Relaxed surfaces of FeCo3GeTi2Ga (P4/nmm)

Miller indices refer to the conventional cell with roughly a = 4.2 Å, c = 11.4 Å. A slab's termination, or an adsorbate's site, needn't be the most stable one. Unless it was free, the lattice is the bulk crystal's, which may come from another functional.

A (101) slab (36 Co, 12 Fe, 12 Ga, 12 Ge and 24 Ti atoms), relaxed in r2SCAN:
96
Lattice="8.1632 0 0 -3.9316 12.456 0 0 0 26.2666" pbc="T T F"
Co 0.69 0.611 7.537
Co 4.772 0.611 7.537
Ga 2.747 2.006 7.826
Ga 6.829 2.006 7.826
Ti 0.802 8.009 7.945
Ti 4.884 8.009 7.945
Fe -1.275 9.486 8.35
Fe 2.806 9.486 8.35
Co 0.722 3.188 8.427
Co 4.803 3.188 8.427
Ge -3.29 10.841 8.703
Ge 0.791 10.841 8.703
Ti -1.314 4.658 8.783
Ti 2.768 4.658 8.783
Co -1.213 12.231 9.176
Co 2.869 12.231 9.176
Co 0.739 5.998 9.339
Co 4.821 5.998 9.339
Ge -1.292 7.342 9.719
Ge 2.79 7.342 9.719
Ti 0.656 1.2 9.807
Ti 4.737 1.2 9.807
Fe 0.746 8.74 10.17
Fe 4.828 8.74 10.17
Co 2.71 2.613 10.295
Co 6.792 2.613 10.295
Ti -1.298 10.163 10.687
Ti 2.784 10.163 10.687
Ga 0.672 3.96 10.753
Ga 4.754 3.96 10.753
Co -1.357 5.325 11.222
Co 2.725 5.325 11.222
Co -3.331 11.533 11.179
Co 0.751 11.533 11.179
Ga 2.646 0.491 11.646
Ga 6.727 0.491 11.646
Ti 0.68 6.732 11.701
Ti 4.761 6.732 11.701
Fe -1.356 8.113 12.142
Fe 2.725 8.113 12.142
Co 0.603 1.897 12.203
Co 4.685 1.897 12.203
Ge 0.679 9.47 12.631
Ge 4.76 9.47 12.631
Ti 2.649 3.285 12.685
Ti 6.73 3.285 12.685
Co -1.362 10.884 13.098
Co 2.72 10.884 13.098
Co 0.612 4.678 13.169
Co 4.693 4.678 13.169
Ge -1.428 6.093 13.635
Ge 2.653 6.093 13.635
Ti -3.399 12.278 13.581
Ti 0.683 12.278 13.581
Co 2.578 1.209 14.064
Co 6.66 1.209 14.064
Fe 0.606 7.449 14.125
Fe 4.688 7.449 14.125
Ga 0.536 2.615 14.621
Ga 4.618 2.615 14.621
Ti -1.43 8.83 14.566
Ti 2.652 8.83 14.566
Co 0.607 10.237 15.044
Co 4.689 10.237 15.044
Co 2.581 4.03 15.088
Co 6.663 4.03 15.088
Ga -1.422 11.602 15.514
Ga 2.66 11.602 15.514
Ti 0.548 5.4 15.58
Ti 4.63 5.4 15.58
Co 0.471 0.494 15.972
Co 4.553 0.494 15.972
Fe -1.496 6.823 16.096
Fe 2.585 6.823 16.096
Ti 2.526 1.907 16.46
Ti 6.608 1.907 16.46
Ge 0.542 8.22 16.547
Ge 4.624 8.22 16.547
Co -1.489 9.564 16.928
Co 2.592 9.564 16.928
Co 0.463 3.331 17.09
Co 4.545 3.331 17.09
Ti 0.564 10.904 17.484
Ti 4.646 10.904 17.484
Ge 2.54 4.721 17.564
Ge 6.622 4.721 17.564
Co -1.472 12.374 17.839
Co 2.61 12.374 17.839
Fe 0.525 6.076 17.917
Fe 4.607 6.076 17.917
Ti -1.552 7.553 18.322
Ti 2.53 7.553 18.322
Ga 0.434 1.1 18.441
Ga 4.516 1.1 18.441
Co 2.491 2.495 18.729
Co 6.573 2.495 18.729

A (001) slab (12 Co, 4 Fe, 4 Ga, 4 Ge and 8 Ti atoms), relaxed in r2SCAN with the first 16 atoms held:
32
Lattice="5.6652 0 0 0 5.8774 0 0 0 24.9823" pbc="T T F"
Ge 1.416 0 10.24
Ti 4.249 0 10.246
Ti 1.416 2.939 10.246
Ge 4.249 2.939 10.24
Co 0 1.469 11.733
Co 2.833 1.469 11.733
Co 0 4.408 11.733
Co 2.833 4.408 11.733
Ti 1.416 0 13.209
Ga 4.249 0 13.206
Ga 1.416 2.939 13.206
Ti 4.249 2.939 13.209
Co 0 1.469 14.683
Co 2.833 1.469 14.683
Co 0 4.408 14.683
Co 2.833 4.408 14.683
Ti 1.416 0 7.316
Ge 4.249 0 7.334
Ge 1.416 2.939 7.334
Ti 4.249 2.939 7.316
Fe 0 1.469 8.758
Fe 2.833 1.469 8.758
Fe 0 4.408 8.758
Fe 2.833 4.408 8.758
Ga 1.416 0 16.173
Ti 4.249 0 16.186
Ti 1.416 2.939 16.186
Ga 4.249 2.939 16.173
Co 0 1.469 17.672
Co 2.833 1.469 17.672
Co 0 4.408 17.672
Co 2.833 4.408 17.672
